Relaxed structures: Fm-3m Li2Te(111) on P-3m1 Sm2O2Se(01-11)

5 cells of Li2Te(111) on 3 of Sm2O2Se(01-11), with [1-21] along [1-213]; the film is strained by +4.8% and −4.7% in the plane and +0.3% along its normal. The learned potential PET-MAD placed the film on the substrate, for up to three pairs of terminations. DFT then relaxed up to 6 Å on each side of the interface, with the rest of the substrate held and the rest of the film rigid, and the same atoms of each slab alone.

The interface (50 Li, 36 O, 18 Se, 36 Sm and 25 Te atoms), relaxed in r2SCAN+rVV10:
165
Lattice="-1.9634 7.7195 0 -11.7804 0 0 0 0 48" pbc="T T F"
O -11.782 3.087 6.755
O -7.855 3.087 6.755
O -3.928 3.087 6.755
Se -9.817 7.395 7.175
Se -5.89 7.395 7.175
Se -1.963 7.395 7.175
Sm -9.819 2.127 7.278
Sm -5.892 2.127 7.278
Sm -1.965 2.127 7.278
Sm -11.782 5.106 7.633
Sm -7.855 5.106 7.633
Sm -3.928 5.106 7.633
O -9.818 4.166 8.329
O -5.891 4.166 8.329
O -1.964 4.166 8.329
O -9.816 1.567 9.446
O -5.889 1.567 9.446
O -1.962 1.567 9.446
Sm -11.781 0.562 10.117
Sm -7.854 0.562 10.117
Sm -3.927 0.562 10.117
Se -11.782 5.965 10.333
Se -7.855 5.965 10.333
Se -3.928 5.965 10.333
Sm -9.816 3.622 10.474
Sm -5.889 3.622 10.474
Sm -1.962 3.622 10.474
O -11.779 2.641 11.149
O -7.852 2.641 11.149
O -3.925 2.641 11.149
O -11.78 0.104 12.342
O -7.854 0.104 12.342
O -3.927 0.104 12.342
Sm -11.78 6.793 13.099
Sm -7.854 6.793 13.099
Sm -3.927 6.793 13.099
Se -9.817 4.494 13.234
Se -5.89 4.494 13.234
Se -1.963 4.494 13.234
Sm -11.78 2.196 13.368
Sm -7.854 2.196 13.368
Sm -3.927 2.196 13.368
O -9.817 1.165 14.125
O -5.89 1.165 14.125
O -1.963 1.165 14.125
O -11.78 6.325 15.395
O -7.854 6.325 15.395
O -3.927 6.325 15.395
Sm -9.817 5.295 16.152
Sm -5.89 5.295 16.152
Sm -1.963 5.295 16.152
Se -11.78 2.996 16.287
Se -7.854 2.996 16.287
Se -3.927 2.996 16.287
Sm -9.817 0.698 16.421
Sm -5.89 0.698 16.421
Sm -1.963 0.698 16.421
O -9.817 7.387 17.178
O -5.89 7.387 17.178
O -1.963 7.387 17.178
O -9.809 4.833 18.444
O -5.885 4.827 18.436
O -1.981 4.829 18.434
Sm -11.798 3.808 19.161
Sm -7.84 3.796 19.173
Sm -3.93 3.786 19.186
Se -9.818 1.504 19.323
Se -5.884 1.477 19.34
Se -1.978 1.495 19.339
Sm -9.801 6.904 19.495
Sm -5.883 6.913 19.488
Sm -1.99 6.918 19.466
O -11.794 5.915 20.191
O -7.834 5.875 20.239
O -3.939 5.87 20.234
O -7.804 3.239 21.407
O -11.868 3.311 21.391
O -3.928 3.284 21.452
Sm -9.832 2.334 22.106
Sm -5.88 2.229 22.213
Sm -1.959 2.382 22.242
Se -0.036 0.063 22.338
Sm -11.786 5.442 22.44
Se -7.849 0.014 22.526
Sm -7.854 5.302 22.502
Sm -3.985 5.361 22.511
Se -5.852 7.716 22.501
O -9.862 4.417 22.785
O -1.982 4.497 23.137
O -5.902 4.269 23.166
Li -0.231 0.153 24.668
Li -3.338 0.396 24.962
Li -6.06 3.971 25.005
Li -1.891 4.794 24.99
Li -9.439 7.031 25.022
Te -1.289 2.311 25.797
Te -5.693 1.289 25.854
Te -8.562 4.43 25.859
Te -4.238 5.79 25.965
Te -11.927 6.936 25.966
Li -8.323 1.727 26.722
Li -11.143 4.42 26.756
Li -3.787 3.064 26.854
Li -6.907 6.356 26.868
Li -2.568 7.63 27.141
Li -8.627 4.237 28.642
Li -5.613 1.132 28.664
Li -1.24 2.557 28.693
Li -11.812 7.143 28.718
Li -4.368 5.688 28.769
Te -8.126 1.572 29.616
Te -11.223 4.59 29.638
Te -3.762 3.106 29.655
Te -6.894 6.249 29.669
Te -0.609 0.013 29.762
Li -3.17 0.516 30.611
Li -10.631 2.06 30.611
Li -6.312 3.604 30.611
Li -1.992 5.147 30.611
Li -9.453 6.691 30.611
Li -0.608 0.017 32.469
Li -8.069 1.561 32.469
Li -3.75 3.105 32.469
Li -11.211 4.649 32.469
Li -6.891 6.193 32.469
Te -3.133 0.524 33.417
Te -10.594 2.068 33.417
Te -6.274 3.612 33.417
Te -1.955 5.156 33.417
Te -9.416 6.7 33.417
Li -5.657 1.03 34.366
Li -1.338 2.574 34.366
Li -8.799 4.118 34.366
Li -4.479 5.662 34.366
Li -11.94 7.206 34.366
Li -3.095 0.532 36.224
Li -10.556 2.075 36.224
Li -6.237 3.619 36.224
Li -1.917 5.163 36.224
Li -9.378 6.707 36.224
Te -5.62 1.039 37.172
Te -1.3 2.583 37.172
Te -8.761 4.127 37.172
Te -4.442 5.67 37.172
Te -11.903 7.214 37.172
Li -8.158 1.541 38.121
Li -3.839 3.085 38.121
Li -11.3 4.628 38.121
Li -6.98 6.172 38.121
Li -2.661 7.716 38.121
Li -5.628 1.032 39.948
Li -1.309 2.576 39.948
Li -8.77 4.12 39.948
Li -4.45 5.664 39.948
Li -11.911 7.208 39.948
Te -0.68 0 40.931
Te -8.14 1.544 40.931
Te -3.821 3.087 40.931
Te -11.282 4.631 40.931
Te -6.962 6.175 40.931
Li -3.22 0.498 41.609
Li -10.681 2.042 41.609
Li -6.362 3.586 41.609
Li -2.042 5.13 41.609
Li -9.503 6.674 41.609

The strained slab of Fm-3m Li2Te(111) alone (50 Li and 25 Te atoms), relaxed in r2SCAN+rVV10:
75
Lattice="-1.9634 7.7195 0 -11.7804 0 0 0 0 30.24" pbc="T T F"
Li -10.538 2.061 6.946
Li -6.22 3.606 6.95
Li -1.898 5.154 6.943
Li -9.355 6.693 6.948
Li -3.076 0.519 6.951
Te -5.618 1.018 7.62
Te -1.298 2.562 7.619
Te -8.761 4.104 7.621
Te -4.44 5.649 7.62
Te -11.903 7.193 7.621
Li -8.132 1.523 8.603
Li -3.809 3.073 8.603
Li -11.274 4.605 8.607
Li -6.951 6.159 8.605
Li -2.631 7.701 8.604
Li -5.606 1.022 10.42
Li -1.286 2.567 10.426
Li -8.744 4.113 10.422
Li -4.422 5.655 10.42
Li -11.884 7.195 10.429
Te -8.144 1.521 11.384
Te -3.824 3.065 11.385
Te -11.285 4.607 11.385
Te -6.965 6.153 11.385
Te -2.645 7.697 11.383
Li -3.23 0.476 12.299
Li -10.691 2.02 12.299
Li -6.371 3.564 12.299
Li -2.052 5.108 12.299
Li -9.513 6.652 12.299
Li -8.129 1.522 14.157
Li -3.809 3.065 14.157
Li -11.27 4.609 14.157
Li -6.951 6.153 14.157
Li -2.631 7.697 14.157
Te -3.193 0.485 15.104
Te -10.654 2.029 15.104
Te -6.334 3.572 15.104
Te -2.015 5.116 15.104
Te -9.476 6.66 15.104
Li -5.717 0.991 16.054
Li -1.398 2.535 16.054
Li -8.858 4.079 16.054
Li -4.539 5.623 16.054
Li -12 7.167 16.054
Li -3.155 0.492 17.912
Li -10.616 2.036 17.912
Li -6.296 3.58 17.912
Li -1.977 5.124 17.912
Li -9.438 6.668 17.912
Te -5.68 0.999 18.86
Te -1.36 2.543 18.86
Te -8.821 4.087 18.86
Te -4.502 5.631 18.86
Te -11.963 7.175 18.86
Li -8.218 1.501 19.809
Li -3.898 3.045 19.809
Li -11.359 4.589 19.809
Li -7.04 6.133 19.809
Li -2.72 7.677 19.809
Li -5.688 0.993 21.636
Li -1.368 2.537 21.636
Li -8.829 4.08 21.636
Li -4.51 5.624 21.636
Li -11.971 7.168 21.636
Te -8.2 1.504 22.619
Te -3.881 3.048 22.619
Te -11.342 4.592 22.619
Te -7.022 6.136 22.619
Te -2.703 7.68 22.619
Li -3.28 0.459 23.297
Li -10.741 2.002 23.297
Li -6.421 3.546 23.297
Li -2.102 5.09 23.297
Li -9.563 6.634 23.297
